Relaxed point defects in Ga7AlP8 (F-43m)

Each is one defect in a periodic cell, named by the atoms that it adds and removes. Nearby atoms may have rearranged, and its site needn't be the most stable one. Unless it was free, the lattice is the bulk crystal's, which may come from another functional.

Ta in place of one Al atom (Al3Ga28P32Ta, charge +1, atomic moments summing to 0.7 μB), loosely relaxed in r2SCAN:
64
Lattice="0 10.912 0 -10.912 0 0 0 0 10.912" pbc="T T T"
Al -0.002 5.456 0.003
Al -5.451 10.906 0.004
P -6.82 1.361 1.355
P -1.359 1.365 1.352
P -9.545 4.087 1.356
P -4.086 4.09 1.352
P -6.816 6.822 1.352
P -1.365 6.826 1.363
P -9.542 9.548 1.352
P -4.08 9.543 1.361
Ga -8.186 0.003 2.715
Ga -10.904 2.722 2.716
Ga -5.425 2.699 2.699
Ga -2.703 5.432 2.706
Ga -8.209 5.487 2.7
Ga -10.908 8.192 2.712
Ga -5.476 8.209 2.704
Ga -2.714 10.911 2.712
P -9.567 1.34 4.079
P -4.082 1.349 4.083
P -6.878 4.03 4.067
P -1.349 4.086 4.084
P -9.558 6.826 4.085
P -4.067 6.847 4.106
P -6.821 9.56 4.084
P -1.356 9.551 4.074
Ga -5.45 -0.001 5.449
Ga -2.683 2.688 5.428
Ga -10.909 5.456 5.449
Ga -8.222 8.229 5.428
Al -0.007 10.902 5.448
Ga -8.235 2.673 5.475
Ta -5.48 5.426 5.466
Ga -2.686 8.223 5.48
P -6.818 1.352 6.816
P -1.344 1.351 6.823
P -9.556 4.09 6.816
P -4.032 4.051 6.839
P -1.345 6.825 6.819
P -6.852 6.883 6.834
P -9.558 9.567 6.824
P -4.083 9.563 6.821
Ga -8.186 0.006 8.183
Ga -2.715 0.006 8.186
Ga -10.903 2.721 8.183
Ga -5.473 2.697 8.207
Ga -8.206 5.436 8.202
Ga -2.692 5.488 8.207
Ga -10.901 8.192 8.185
Ga -5.424 8.22 8.209
P -9.545 1.363 9.549
P -6.816 4.092 9.549
P -1.353 4.087 9.545
P -9.551 6.82 9.549
P -1.358 9.548 9.545
P -6.823 9.559 9.548
P -4.086 1.355 9.551
P -4.09 6.821 9.552
Ga -10.907 0 10.905
Ga -8.181 2.726 10.906
Ga -2.72 2.726 10.9
Ga -5.451 5.456 10.907
Ga -8.181 8.187 10.9
Ga -2.719 8.188 10.906

Ta in place of one Al atom (Al7Ga56P64Ta, charge +2), relaxed in r2SCAN:
128
Lattice="-10.912 0 10.912 0 10.912 10.912 -10.912 10.912 0" pbc="T T T"
Ga -2.732 2.73 0.01
Ga -5.455 5.454 0.02
Ga -8.178 8.177 0.01
P -1.364 1.361 1.364
P -4.092 4.091 1.371
P -6.818 6.818 1.372
P -9.547 9.546 1.364
Ga -2.734 0.007 2.734
Ga -5.462 2.73 2.731
Ga -0.009 2.73 2.732
Ga -10.901 8.177 2.735
Ga -8.179 10.9 2.733
P -4.093 1.37 4.093
P -6.816 4.094 4.095
P -1.371 4.091 4.091
P -9.54 6.817 4.094
P -4.091 6.819 4.092
P -6.819 9.539 4.092
P -12.268 9.554 4.085
P -9.551 12.271 4.084
Ga -8.18 2.73 5.449
Ga -5.457 0.019 5.456
Ga -2.732 2.731 5.462
Ga -10.891 5.454 5.457
Al -5.456 5.461 5.455
Ga -0.019 5.454 5.455
Ga -13.594 8.226 5.503
Ga -8.182 8.181 5.463
Al -10.913 10.915 5.469
Ga -5.456 10.891 5.456
Ga -8.224 13.597 5.503
P -6.82 1.371 6.82
P -9.54 4.09 6.821
P -4.095 4.096 6.815
P -12.257 6.821 6.822
P -6.82 6.819 6.819
P -1.371 6.818 6.818
P -9.549 9.549 6.817
P -4.093 9.539 6.819
P -15.002 9.566 6.821
P -12.278 12.277 6.819
P -6.821 12.257 6.822
P -9.567 15.001 6.821
Ga -8.18 0.006 8.179
Ga -10.903 2.729 8.181
Ga -5.448 2.73 8.18
Ga -2.73 5.448 8.18
Ga -13.599 5.498 8.225
Ga -8.182 5.462 8.182
Ga -16.322 8.228 8.231
Ga -10.899 8.195 8.195
Ga -5.463 8.181 8.182
Ga -0.009 8.177 8.178
Ga -13.628 10.922 8.195
Ga -8.194 10.897 8.195
Ga -2.733 10.9 8.18
Ga -10.925 13.627 8.196
Ga -5.501 13.599 8.222
Ga -8.229 16.318 8.229
P -9.549 1.36 9.549
P -6.82 4.09 9.54
P -9.546 6.821 9.547
P -4.094 6.817 9.54
P -6.818 9.548 9.549
P -1.364 9.546 9.547
P -15.002 12.277 9.546
P -9.548 12.275 9.547
P -4.083 12.273 9.549
P -12.275 15.005 9.548
P -12.272 4.082 9.552
P -15.002 6.82 9.567
P -17.739 9.555 9.557
P -12.273 9.55 9.551
P -6.821 15 9.566
P -9.554 17.739 9.554
Ga -8.181 2.729 10.902
Al -10.912 5.471 10.911
Ga -5.457 5.455 10.891
Ga -13.628 8.195 10.923
Ga -8.194 8.195 10.901
Ga -2.734 8.177 10.901
Al -16.355 10.917 10.912
Ga -10.91 10.914 10.91
Al -5.469 10.916 10.91
Ga -13.627 13.627 10.899
Ga -8.195 13.627 10.924
Al -10.914 16.357 10.913
Ga -10.912 21.82 10.913
P -9.553 4.082 12.27
P -12.276 6.821 12.276
P -6.822 6.821 12.258
P -15.005 9.549 12.273
P -9.551 9.55 12.272
P -4.084 9.555 12.267
P -17.742 12.271 12.273
P -12.274 12.273 12.274
P -6.819 12.277 12.278
P -15.003 15.002 12.255
P -9.548 15.006 12.274
P -12.271 17.741 12.27
Ga -13.641 5.462 13.641
Ga -8.225 5.496 13.598
Ga -16.359 8.182 13.641
Ga -10.923 8.195 13.628
Ga -5.499 8.226 13.594
Ga -13.628 10.897 13.628
Ga -8.195 10.921 13.627
Ga -16.32 13.595 13.598
Ga -10.898 13.627 13.627
Ga -13.594 16.316 13.594
Ga -8.18 16.359 13.642
P -9.567 6.82 15.001
P -12.273 9.549 15.004
P -6.82 9.566 15.001
P -15.003 12.255 15.002
P -9.545 12.276 15.002
P -17.737 14.987 14.997
P -12.255 15.001 15.002
P -14.974 17.749 14.978
Ga -8.23 8.228 16.322
Ga -13.598 13.597 16.318
Ga -13.64 8.182 16.36
Al -10.913 10.917 16.354
Ta -16.376 16.396 16.367
P -9.557 9.556 17.738
P -12.275 12.273 17.741
P -15.001 14.996 17.728
P -17.764 17.758 17.764

Ta in place of one Al atom (Al3Ga28P32Ta, charge +2), relaxed in HSE06:
64
Lattice="0 10.912 0 -10.912 0 0 0 0 10.912" pbc="T T T"
Al -0.005 5.456 0.004
Al -5.452 10.902 0.004
P -4.086 4.09 1.342
P -6.818 6.822 1.342
P -6.821 1.361 1.352
P -1.358 1.362 1.357
P -9.547 4.086 1.352
P -1.368 6.828 1.368
P -4.08 9.539 1.367
P -9.547 9.55 1.357
Ga -8.188 0.005 2.713
Ga -10.903 2.721 2.712
Ga -5.402 2.685 2.678
Ga -2.692 5.407 2.691
Ga -8.222 5.506 2.678
Ga -10.91 8.193 2.715
Ga -5.501 8.217 2.69
Ga -2.715 10.91 2.715
P -6.838 4.07 4.042
P -4.086 1.349 4.085
P -9.555 1.354 4.082
P -1.343 4.09 4.085
P -9.56 6.821 4.085
P -4.112 6.796 4.112
P -1.368 9.54 4.08
P -6.818 9.566 4.085
Ga -2.679 2.686 5.401
Ga -8.222 8.229 5.399
Ga -5.452 0.003 5.451
Ga -8.223 2.685 5.487
Ta -5.488 5.422 5.488
Ga -10.906 5.455 5.452
Ga -2.691 8.218 5.502
Al -0.004 10.902 5.452
P -6.815 1.354 6.815
P -1.354 1.361 6.82
P -9.554 4.093 6.815
P -4.043 4.071 6.837
P -1.342 6.822 6.817
P -6.839 6.867 6.838
P -9.546 9.553 6.821
P -4.086 9.568 6.817
Ga -8.186 0.004 8.184
Ga -2.713 0.005 8.187
Ga -10.905 2.722 8.184
Ga -5.487 2.686 8.222
Ga -8.223 5.421 8.222
Ga -2.678 5.507 8.222
Ga -10.904 8.195 8.186
Ga -5.4 8.23 8.221
P -9.546 1.362 9.545
P -1.353 4.086 9.546
P -6.822 9.554 9.545
P -1.357 9.55 9.547
P -4.083 1.354 9.554
P -6.815 4.093 9.553
P -9.554 6.826 9.554
P -4.087 6.821 9.559
Ga -10.907 0.002 10.907
Ga -8.185 2.723 10.903
Ga -2.713 2.721 10.903
Ga -5.452 5.456 10.906
Ga -8.187 8.195 10.903
Ga -2.716 8.192 10.909

Ta in place of one Al atom (Al3Ga28P32Ta, charge +1, atomic moments summing to 0.7 μB), loosely relaxed in HSE06:
64
Lattice="0 10.912 0 -10.912 0 0 0 0 10.912" pbc="T T T"
Al 0 5.454 0
Al -5.452 10.906 0.002
P -6.819 1.361 1.353
P -1.361 1.364 1.355
P -9.544 4.09 1.357
P -4.092 4.099 1.361
P -6.808 6.817 1.36
P -1.363 6.823 1.359
P -9.545 9.544 1.356
P -4.082 9.546 1.358
Ga -8.185 0.003 2.717
Ga -2.721 0 2.718
Ga -10.906 2.725 2.718
Ga -5.426 2.701 2.702
Ga -2.704 5.437 2.71
Ga -8.203 5.485 2.705
Ga -10.91 8.186 2.719
Ga -5.471 8.208 2.708
P -9.566 1.343 4.083
P -4.084 1.355 4.09
P -6.854 4.048 4.073
P -1.351 4.09 4.086
P -9.552 6.824 4.091
P -4.087 6.831 4.104
P -1.36 9.549 4.08
P -6.819 9.56 4.084
Ga -2.69 2.7 5.434
Ga -8.208 8.22 5.432
Al -0.007 10.901 5.45
Ga -5.453 0.001 5.451
Ga -8.222 2.684 5.461
Ta -5.479 5.43 5.471
Ga -10.907 5.455 5.452
Ga -2.702 8.207 5.466
P -6.823 1.356 6.814
P -1.349 1.353 6.821
P -9.549 4.085 6.812
P -4.048 4.064 6.83
P -1.35 6.827 6.812
P -6.836 6.872 6.827
P -9.555 9.559 6.821
P -4.079 9.561 6.814
Ga -8.182 0.001 8.185
Ga -2.72 0.004 8.187
Ga -10.908 2.728 8.183
Ga -5.469 2.698 8.2
Ga -8.202 5.437 8.195
Ga -2.697 5.487 8.198
Ga -10.903 8.186 8.185
Ga -5.421 8.217 8.2
P -9.543 1.368 9.546
P -6.812 4.093 9.539
P -1.361 4.09 9.548
P -9.545 6.818 9.55
P -4.093 6.816 9.545
P -1.36 9.546 9.548
P -6.818 9.55 9.549
P -4.088 1.358 9.554
Ga -10.906 0.001 10.906
Ga -8.178 2.731 10.904
Ga -2.727 2.731 10.91
Ga -5.453 5.455 10.905
Ga -8.177 8.181 10.909
Ga -2.725 8.182 10.905

Ta in place of one Al atom (Al3Ga28P32Ta, atomic moments summing to 1.3 μB), loosely relaxed in HSE06:
64
Lattice="0 10.912 0 -10.912 0 0 0 0 10.912" pbc="T T T"
Al -0.003 5.455 0.003
Al -5.451 10.906 0.003
P -6.815 1.357 1.351
P -1.36 1.363 1.36
P -9.551 4.092 1.351
P -4.087 4.091 1.357
P -6.818 6.821 1.356
P -1.357 6.823 1.356
P -9.544 9.547 1.361
P -4.085 9.551 1.356
Ga -8.18 0.002 2.724
Ga -2.725 0.001 2.724
Ga -10.906 2.728 2.723
Ga -5.45 2.716 2.712
Ga -8.192 5.459 2.711
Ga -2.711 5.453 2.71
Ga -10.907 8.182 2.724
Ga -5.455 8.197 2.71
P -9.558 1.35 4.088
P -4.09 1.362 4.089
P -6.848 4.06 4.061
P -1.357 4.091 4.087
P -9.545 6.819 4.089
P -4.061 6.847 4.061
P -6.817 9.55 4.086
P -1.357 9.552 4.083
Ga -2.712 2.715 5.449
Al -0.004 10.906 5.45
Ga -5.453 -0.001 5.452
Ga -8.201 2.707 5.451
Ga -10.908 5.456 5.452
Ta -5.458 5.45 5.456
Ga -8.193 8.197 5.45
Ga -2.71 8.197 5.454
P -6.817 1.362 6.817
P -1.352 1.356 6.814
P -9.545 4.091 6.817
P -4.062 4.061 6.847
P -6.847 6.846 6.847
P -1.357 6.821 6.817
P -9.553 9.559 6.814
P -4.087 9.55 6.817
Ga -8.179 0.001 8.179
Ga -2.725 0.003 8.179
Ga -10.907 2.729 8.178
Ga -5.452 2.707 8.2
Ga -8.201 5.457 8.2
Ga -2.711 5.458 8.192
Ga -10.905 8.184 8.179
Ga -5.451 8.197 8.192
P -9.543 1.364 9.542
P -6.817 4.091 9.544
P -4.089 6.819 9.545
P -1.361 9.547 9.543
P -4.089 1.351 9.558
P -1.351 4.093 9.551
P -9.559 6.818 9.559
P -6.814 9.558 9.552
Ga -10.907 0 10.906
Ga -8.179 2.729 10.906
Ga -2.724 2.728 10.906
Ga -5.453 5.456 10.907
Ga -8.18 8.184 10.905
Ga -2.725 8.183 10.906

Ta in place of one Al atom (Al3Ga28P32Ta, charge -1, atomic moments summing to 0.7 μB), loosely relaxed in HSE06:
64
Lattice="0 10.912 0 -10.912 0 0 0 0 10.912" pbc="T T T"
Ga -8.178 2.731 0.004
Al -10.909 5.459 -0.001
Ga -5.455 5.452 0
P -6.809 1.354 1.355
P -1.365 1.363 1.357
P -9.555 4.098 1.354
P -4.087 4.089 1.362
P -6.82 6.82 1.362
P -1.352 6.826 1.353
P -9.544 9.544 1.358
P -4.082 9.556 1.353
Ga -2.731 0.008 2.731
Ga -5.455 2.716 2.729
Ga -0.003 2.731 2.725
Ga -2.697 5.448 2.715
Ga -8.192 5.451 2.729
Ga -10.899 8.177 2.731
Ga -5.461 8.21 2.713
Ga -8.177 10.906 2.727
P -4.037 6.872 4.025
P -9.573 1.337 4.074
P -4.09 1.362 4.098
P -6.849 4.057 4.08
P -1.363 4.077 4.1
P -9.546 6.818 4.098
P -6.83 9.544 4.099
P -1.354 9.554 4.076
Ga -8.209 2.698 5.433
Ta -5.436 5.475 5.388
Al -0.005 10.903 5.45
Ga -2.738 2.723 5.497
Ga 0.001 5.451 5.455
Ga -8.186 8.171 5.497
Ga -2.708 8.198 5.451
Ga -5.457 10.909 5.455
P -1.34 1.349 6.814
P -6.818 1.367 6.817
P -9.54 4.09 6.816
P -4.107 4.108 6.831
P -6.802 6.803 6.834
P -1.357 6.819 6.821
P -9.56 9.567 6.814
P -4.088 9.55 6.819
Ga -8.181 0.005 8.176
Ga -2.719 0.001 8.176
Ga -10.901 2.728 8.177
Ga -5.442 2.722 8.19
Ga -2.727 5.443 8.184
Ga -8.189 5.467 8.192
Ga -10.909 8.189 8.177
Ga -5.463 8.182 8.184
P -9.539 1.368 9.545
P -6.82 4.088 9.545
P -1.343 4.096 9.547
P -4.098 6.811 9.539
P -6.812 9.564 9.548
P -4.083 1.353 9.55
P -9.558 6.826 9.552
P -1.364 9.544 9.55
Ga -10.906 0.002 10.906
Al -5.448 0 10.91
Ga -2.724 2.735 10.902
Ga -8.174 8.184 10.903
Ga -2.735 8.172 10.904

Ta in place of one Al atom (Al3Ga28P32Ta, charge -2), relaxed in HSE06:
64
Lattice="0 10.912 0 -10.912 0 0 0 0 10.912" pbc="T T T"
Ga -5.455 5.453 0.004
P -6.813 1.352 1.34
P -9.556 4.095 1.34
P -1.345 6.823 1.344
P -4.085 9.563 1.344
P -1.363 1.365 1.363
P -4.097 4.08 1.368
P -6.828 6.811 1.368
P -9.542 9.545 1.363
Ga -2.734 0.005 2.732
Ga -10.91 2.736 2.726
Ga -5.489 2.717 2.748
Ga -8.191 5.419 2.747
Ga -2.706 5.451 2.706
Ga -10.903 8.175 2.732
Ga -5.457 8.202 2.706
Ga -8.172 10.91 2.726
P -4.022 6.886 4.023
P -9.552 1.356 4.076
P -4.093 1.357 4.092
P -6.81 4.098 4.116
P -1.368 4.08 4.096
P -9.551 6.815 4.092
P -6.828 9.54 4.096
P -1.345 9.564 4.084
Al -10.903 0.005 5.45
Ga -8.185 2.723 5.434
Ta -5.408 5.5 5.407
Ga -2.747 2.716 5.487
Ga -0.005 5.453 5.454
Ga -8.192 8.161 5.487
Ga -2.705 8.202 5.457
Ga -5.455 10.903 5.454
P -6.816 1.36 6.816
P -1.341 1.352 6.813
P -9.547 4.091 6.816
P -4.116 4.098 6.808
P -6.811 6.793 6.808
P -1.367 6.811 6.827
P -4.097 9.54 6.827
P -9.557 9.568 6.813
Ga -8.18 0.004 8.18
Ga -10.904 2.728 8.18
Ga -5.435 2.724 8.183
Ga -2.747 5.419 8.19
Ga -8.185 5.473 8.183
Ga -10.91 8.181 8.171
Ga -5.489 8.161 8.19
Ga -2.727 10.91 8.172
P -9.547 1.36 9.547
P -6.817 4.091 9.546
P -4.093 6.815 9.549
P -1.363 9.545 9.542
P -4.077 1.357 9.552
P -1.341 4.095 9.556
P -9.551 6.832 9.552
P -6.813 9.567 9.556
Al -5.451 0.006 10.902
Ga -8.181 2.728 10.903
Ga -2.727 2.736 10.91
Al -10.902 5.457 10.902
Ga -8.172 8.181 10.91
Ga -2.734 8.174 10.901
Ga 0.001 10.909 10.911

Ta in place of one Al atom (Al3Ga28P32Ta, charge -4), loosely relaxed in HSE06:
64
Lattice="0 10.912 0 -10.912 0 0 0 0 10.912" pbc="T T T"
Ga -2.731 2.717 0.006
Ga -2.765 8.143 0.031
Ga -8.191 8.179 0.008
Ga -0.011 10.9 0.008
P -6.818 1.347 1.344
P -9.561 4.09 1.343
P -1.386 1.338 1.385
P -4.12 4.04 1.357
P -6.867 6.785 1.355
P -1.361 6.776 1.361
P -9.573 9.523 1.385
P -4.133 9.545 1.362
Ga -0.007 2.717 2.73
Ga -2.727 5.334 2.727
Ga -5.576 8.179 2.729
Ga -8.191 10.899 2.73
Ga -5.534 2.742 2.79
Ga -8.166 5.373 2.789
Ga -0.031 8.145 2.764
Ga -2.764 10.877 2.763
P -3.798 7.11 3.797
P -9.546 1.36 4.065
P -4.101 1.368 4.101
P -1.356 4.04 4.121
P -9.541 6.806 4.101
P -1.362 9.547 4.132
P -6.867 9.552 4.123
P -6.71 4.198 4.209
Ta -5.155 5.757 5.147
Al -10.896 0.011 5.448
Ga -8.144 2.764 5.393
Ga -5.464 0.003 5.465
Ga -2.791 2.743 5.535
Ga -10.907 5.443 5.465
Ga -8.166 8.117 5.533
Ga -2.728 8.18 5.574
P -4.211 4.201 6.708
P -6.708 6.699 6.709
P -1.344 1.347 6.815
P -6.819 1.387 6.819
P -9.522 4.088 6.818
P -9.56 9.564 6.817
P -1.356 6.786 6.868
P -4.121 9.552 6.867
Ga -5.393 2.764 8.142
Ga -8.144 5.514 8.141
Ga -8.179 0.005 8.179
Ga -10.905 2.729 8.178
Ga -2.789 5.373 8.166
Ga -5.534 8.119 8.165
Ga -0.007 8.178 8.19
Ga -2.729 10.901 8.19
P -4.068 1.359 9.546
P -6.819 4.089 9.518
P -9.546 6.842 9.546
P -4.102 6.805 9.539
P -9.552 1.358 9.552
P -1.342 4.09 9.562
P -1.386 9.521 9.572
P -6.818 9.565 9.561
Al -5.45 0.011 10.897
Ga -8.178 2.73 10.903
Ga -5.464 5.442 10.906
Al -10.895 5.46 10.896

Ta in place of one Al atom (Al3Ga28P32Ta, charge -3, atomic moments summing to 0.5 μB), relaxed in HSE06:
64
Lattice="0 10.912 0 -10.912 0 0 0 0 10.912" pbc="T T T"
Ga -2.726 2.724 0.003
Ga -5.457 5.449 0
Ga -8.183 8.179 0.002
P -6.816 1.351 1.343
P -9.564 4.091 1.341
P -1.343 6.816 1.343
P -4.098 9.562 1.345
P -1.368 1.352 1.368
P -4.1 4.07 1.366
P -6.839 6.803 1.365
P -9.552 9.541 1.367
Ga -0.008 2.726 2.73
Ga -2.699 5.424 2.7
Ga -10.904 8.163 2.743
Ga -5.492 8.203 2.704
Ga -8.181 10.905 2.729
Ga -2.746 10.91 2.742
Ga -5.504 2.727 2.762
Ga -8.182 5.396 2.761
P -3.945 6.962 3.945
P -9.552 1.358 4.07
P -4.097 1.361 4.096
P -1.369 4.073 4.104
P -9.542 6.809 4.099
P -6.837 9.542 4.105
P -1.341 9.566 4.089
P -6.783 4.123 4.154
Ta -5.332 5.58 5.325
Al -10.901 0.013 5.447
Ga -8.168 2.736 5.427
Ga -2.768 2.73 5.509
Ga -0.001 5.449 5.459
Ga -8.182 8.147 5.51
Ga -2.699 8.208 5.482
Ga -5.458 10.906 5.46
P -6.819 1.367 6.817
P -1.344 1.35 6.813
P -9.536 4.09 6.816
P -4.167 4.124 6.785
P -6.783 6.755 6.784
P -1.371 6.805 6.836
P -4.101 9.539 6.837
P -9.566 9.566 6.813
Ga -8.183 0.001 8.179
Ga -10.903 2.728 8.179
Ga -5.426 2.731 8.175
Ga -2.765 5.396 8.181
Ga -8.168 5.48 8.17
Ga -5.506 8.148 8.182
Ga -0.007 8.178 8.182
Ga -2.726 10.905 8.182
P -9.545 1.363 9.546
P -6.817 4.092 9.539
P -4.096 6.814 9.545
P -4.069 1.352 9.555
P -1.341 4.091 9.56
P -9.553 6.836 9.551
P -1.369 9.54 9.554
P -6.817 9.567 9.561
Al -5.452 0.009 10.9
Ga -8.18 2.73 10.905
Al -10.9 5.458 10.897
Ga -2.744 8.166 10.909
Ga -10.91 10.909 10.909

Mo in place of one Ga atom (Al4Ga27MoP32, charge +3), loosely relaxed in r2SCAN:
64
Lattice="0 10.912 0 -10.912 0 0 0 0 10.912" pbc="T T T"
Ga -5.449 5.463 0
Al -0.009 5.458 0.004
Ga -2.769 8.143 0.041
Al -5.454 10.903 0.004
Mo -0.049 10.865 0.045
Ga -8.13 2.783 0.064
P -6.805 1.361 1.364
P -1.358 1.385 1.352
P -9.552 4.108 1.365
P -4.092 4.094 1.368
P -6.817 6.82 1.368
P -1.372 6.806 1.369
P -4.105 9.541 1.368
P -9.528 9.556 1.352
Ga -5.456 2.749 2.728
Ga -8.162 5.457 2.727
Ga -2.742 5.464 2.738
Ga -5.448 8.171 2.737
Ga -8.142 0.052 2.77
Ga -10.861 2.769 2.77
Ga -0.043 8.144 2.765
Ga -2.768 10.869 2.765
P -9.555 1.357 4.107
P -4.095 1.385 4.091
P -6.818 4.095 4.087
P -1.373 4.095 4.087
P -9.527 6.816 4.091
P -4.105 6.807 4.099
P -6.817 9.539 4.088
P -1.372 9.54 4.102
Ga -8.173 2.739 5.438
Ga -0.004 5.463 5.446
Ga -2.743 8.169 5.443
Ga -5.449 10.909 5.446
Ga -2.732 2.75 5.45
Al -5.463 5.45 5.458
Ga -8.163 8.18 5.45
Al -0.009 10.903 5.451
P -6.827 1.382 6.823
P -1.37 1.361 6.801
P -9.531 4.085 6.823
P -4.091 4.095 6.812
P -6.818 6.821 6.813
P -1.373 6.82 6.812
P -9.551 9.543 6.801
P -4.092 9.539 6.812
Ga -2.773 0.051 8.139
Ga -0.066 2.781 8.125
Ga -10.861 8.139 8.139
Ga -8.13 10.845 8.125
Ga -5.44 2.74 8.169
Ga -8.173 5.471 8.169
Ga -2.733 5.457 8.158
Ga -5.455 8.179 8.158
P -6.827 4.085 9.526
P -1.368 4.108 9.545
P -9.554 6.802 9.55
P -4.096 6.817 9.524
P -6.804 9.544 9.545
P -1.358 9.554 9.526
P -9.641 1.271 9.639
P -4.11 1.358 9.55
Ga -2.773 2.771 10.854
Ga -8.142 8.139 10.854

Mo in place of one Ga atom (Al4Ga27MoP32, charge +1, atomic moments summing to 1.7 μB), loosely relaxed in r2SCAN:
64
Lattice="0 10.912 0 -10.912 0 0 0 0 10.912" pbc="T T T"
Ga -8.167 2.745 0.023
Al -0.006 5.451 0.002
Ga -2.755 8.157 0.014
Al -5.461 10.906 0.002
Mo -0.029 10.884 0.023
P -6.809 1.369 1.364
P -1.38 1.396 1.377
P -9.543 4.103 1.364
P -4.097 4.1 1.367
P -6.812 6.815 1.367
P -1.366 6.815 1.362
P -9.516 9.533 1.377
P -4.097 9.546 1.362
Ga -5.455 2.736 2.728
Ga -8.176 5.458 2.728
Ga -2.734 5.465 2.729
Ga -5.447 8.178 2.729
Ga -8.154 0.034 2.754
Ga -10.879 2.758 2.754
Ga -0.018 8.158 2.751
Ga -2.755 10.894 2.752
P -9.552 1.361 4.104
P -4.1 1.371 4.096
P -6.82 4.092 4.089
P -1.372 4.099 4.092
P -9.541 6.812 4.096
P -4.101 6.811 4.097
P -6.813 9.54 4.092
P -1.366 9.545 4.094
Ga -2.734 8.178 5.443
Ga -5.463 0.005 5.458
Ga -8.18 2.732 5.45
Ga -2.733 2.736 5.45
Ga -10.907 5.45 5.458
Al -5.463 5.45 5.458
Ga -8.176 8.179 5.45
Al -0.006 10.906 5.457
P -6.826 1.372 6.821
P -1.368 1.369 6.805
P -9.54 4.086 6.821
P -4.094 4.092 6.816
P -6.82 6.818 6.816
P -1.372 6.816 6.808
P -9.543 9.543 6.805
P -4.096 9.541 6.808
Ga -2.759 0.034 8.151
Ga -5.455 2.732 8.175
Ga -0.026 2.745 8.163
Ga -8.18 5.457 8.176
Ga -2.733 5.457 8.172
Ga -10.879 8.153 8.151
Ga -5.455 8.18 8.172
Ga -8.167 10.886 8.162
P -4.108 1.362 9.548
P -6.826 4.086 9.536
P -1.368 4.103 9.539
P -9.551 6.804 9.548
P -4.101 6.812 9.537
P -6.81 9.544 9.539
P -1.381 9.531 9.511
P -9.563 1.349 9.559
Ga -2.757 2.758 10.876
Ga -5.463 5.449 10.902
Ga -8.154 8.155 10.876

Mo in place of one Ga atom (Al4Ga27MoP32, charge -1), loosely relaxed in r2SCAN:
64
Lattice="0 10.912 0 -10.912 0 0 0 0 10.912" pbc="T T T"
Mo -10.911 0.003 0.006
Al -5.459 0.002 0.012
Ga -8.171 2.741 0
Ga -2.725 2.724 0.015
Al -10.911 5.454 0.012
Ga -5.444 5.469 0.004
Ga -8.189 8.188 0.016
P -6.815 1.373 1.375
P -1.344 1.352 1.358
P -9.54 4.097 1.375
P -4.085 4.11 1.369
P -6.803 6.826 1.369
P -1.359 6.824 1.373
P -9.561 9.569 1.358
P -4.089 9.554 1.373
Ga -2.722 0.014 2.737
Ga -5.447 2.737 2.726
Ga -0.001 2.724 2.74
Ga -8.176 5.464 2.726
Ga -2.72 5.47 2.739
Ga -10.898 8.191 2.736
Ga -5.443 8.193 2.738
Ga -8.186 10.911 2.74
P -9.545 1.366 4.113
P -4.084 1.382 4.099
P -6.813 4.099 4.094
P -1.353 4.107 4.103
P -9.531 6.828 4.098
P -4.094 6.82 4.109
P -6.805 9.559 4.105
P -1.358 9.554 4.104
Al -10.91 0.003 5.475
Ga -5.442 0.012 5.458
Ga -8.178 2.735 5.458
Ga -2.712 2.737 5.464
Ga -10.901 5.47 5.458
Al -5.457 5.456 5.471
Ga -8.177 8.2 5.464
Ga -2.721 8.191 5.458
P -6.802 1.378 6.818
P -1.359 1.375 6.831
P -9.534 4.111 6.819
P -4.08 4.099 6.828
P -6.813 6.833 6.828
P -1.355 6.823 6.818
P -9.537 9.554 6.831
P -4.089 9.556 6.819
Ga -8.17 0.019 8.186
Ga -10.893 2.743 8.186
Ga -5.442 2.735 8.194
Ga -8.177 5.47 8.194
Ga -2.713 5.463 8.191
Ga -5.449 8.198 8.192
Ga -0.002 8.188 8.197
Ga -2.724 10.911 8.197
P -4.085 6.827 9.547
P -9.543 1.37 9.558
P -4.097 1.365 9.559
P -6.804 4.108 9.552
P -1.36 4.096 9.554
P -9.547 6.816 9.559
P -6.817 9.552 9.553
P -1.346 9.566 9.569
Ga -2.722 8.191 10.911

Mo in place of one Ga atom (Al4Ga27MoP32, charge -3), loosely relaxed in r2SCAN:
64
Lattice="0 10.912 0 -10.912 0 0 0 0 10.912" pbc="T T T"
Al -0.007 5.449 0.022
Al -5.463 10.905 0.022
Ga -8.165 2.748 0.061
Ga -2.702 2.677 0.071
Ga -8.236 8.21 0.07
P -1.259 1.241 1.275
P -9.67 9.653 1.276
P -6.82 1.358 1.402
P -9.555 4.092 1.402
P -4.094 4.107 1.372
P -6.806 6.819 1.372
P -1.365 6.826 1.377
P -4.085 9.548 1.376
Ga -2.686 0.039 2.695
Ga -5.459 2.732 2.741
Ga -0.053 2.676 2.717
Ga -8.18 5.454 2.741
Ga -2.72 5.459 2.74
Ga -10.874 8.226 2.695
Ga -5.452 8.193 2.74
Ga -8.236 10.86 2.717
P -9.559 1.355 4.114
P -4.07 1.39 4.085
P -6.831 4.082 4.117
P -1.353 4.104 4.112
P -9.522 6.843 4.085
P -4.097 6.815 4.114
P -1.364 9.548 4.095
P -6.808 9.559 4.112
Ga -5.422 0.018 5.439
Ga -10.894 5.49 5.439
Ga -8.204 2.707 5.483
Ga -2.726 2.732 5.475
Al -5.463 5.449 5.478
Ga -8.181 8.187 5.475
Ga -2.72 8.192 5.47
Al -0.009 10.903 5.476
P -6.802 1.344 6.811
P -1.388 1.356 6.835
P -9.568 4.11 6.81
P -4.103 4.082 6.845
P -6.831 6.809 6.844
P -1.351 6.822 6.826
P -9.558 9.525 6.836
P -4.092 9.561 6.826
Ga -5.475 2.708 8.213
Ga -0.048 2.748 8.179
Ga -8.204 5.436 8.213
Ga -2.725 5.454 8.194
Ga -5.46 8.187 8.193
Ga -8.165 10.865 8.179
Ga -0.047 8.21 8.259
Ga -2.703 10.865 8.258
P -9.348 1.565 9.361
P -4.074 6.839 9.534
P -4.103 1.361 9.575
P -6.798 4.113 9.577
P -1.389 4.092 9.571
P -9.551 6.808 9.574
P -6.82 9.524 9.571
P -1.263 9.651 9.688
Mo -10.713 0.197 10.725
Ga -5.426 5.487 10.91
Ga -2.687 8.224 10.885
